Relaxed point defects in LaTlSe2 (R-3m)

Each is one defect in a periodic cell, named by the atoms that it adds and removes. Nearby atoms may have rearranged, and its site needn't be the most stable one. Unless it was free, the lattice is the bulk crystal's, which may come from another functional.

One Se vacancy (La16Se31Tl16), relaxed in r2SCAN:
63
Lattice="8.8345 -5.1006 -7.6692 0 10.2012 -7.6692 17.669 10.2012 -7.6692" pbc="T T T"
Tl 22.103 10.222 -19.174
Tl 19.904 14.03 -19.174
Se 13.248 7.649 -16.973
Se 22.09 7.649 -16.973
Se 17.669 7.651 -16.986
Se 15.461 11.476 -16.986
Se 19.877 11.476 -16.986
Se 17.669 15.307 -16.973
La 22.089 12.753 -15.364
La 8.835 5.101 -15.299
La 13.239 5.107 -15.33
La 22.099 5.107 -15.33
La 11.042 8.912 -15.33
La 15.46 8.926 -15.349
La 19.878 8.926 -15.349
La 17.669 12.752 -15.349
La 15.472 16.585 -15.33
Se 11.046 6.377 -13.68
Se 15.47 6.374 -13.722
Se 19.868 6.374 -13.722
Se 24.292 6.377 -13.68
Se 13.255 10.21 -13.722
Se 17.669 10.201 -13.725
Se 22.083 10.21 -13.722
Se 15.454 14.02 -13.722
Se 19.884 14.02 -13.722
Se 17.669 17.849 -13.68
Tl 13.235 0.021 -11.505
Tl 15.434 3.829 -11.505
Tl 13.258 7.654 -11.521
Tl 17.669 7.658 -11.499
Tl 22.08 7.654 -11.521
Tl 6.636 11.452 -11.505
Tl 11.033 11.452 -11.505
Tl 15.467 11.473 -11.499
Tl 19.872 11.473 -11.499
Tl 17.669 15.295 -11.521
Tl 6.839 3.949 -11.317
Tl 10.83 3.949 -11.317
Tl 8.835 7.404 -11.317
Se 8.835 -2.564 -9.285
Se 6.629 1.265 -9.314
Se 11.04 1.265 -9.314
Se 4.41 5.109 -9.314
Se 13.259 5.109 -9.314
Se 2.197 8.933 -9.285
Se 6.615 8.928 -9.314
Se 11.054 8.928 -9.314
Se 15.472 8.933 -9.285
La 6.627 -1.289 -7.66
La 8.835 2.474 -7.667
La 13.249 2.552 -7.695
La 2.197 6.383 -7.66
La 6.56 6.414 -7.667
La 11.109 6.414 -7.667
La 8.835 10.198 -7.695
Se 8.835 0.036 -6.078
Se 6.665 3.848 -6.12
Se 11.004 3.848 -6.12
Se 4.449 7.633 -6.078
Se 8.835 7.605 -6.12
Se 13.22 7.633 -6.078
Tl 8.835 5.101 -3.856
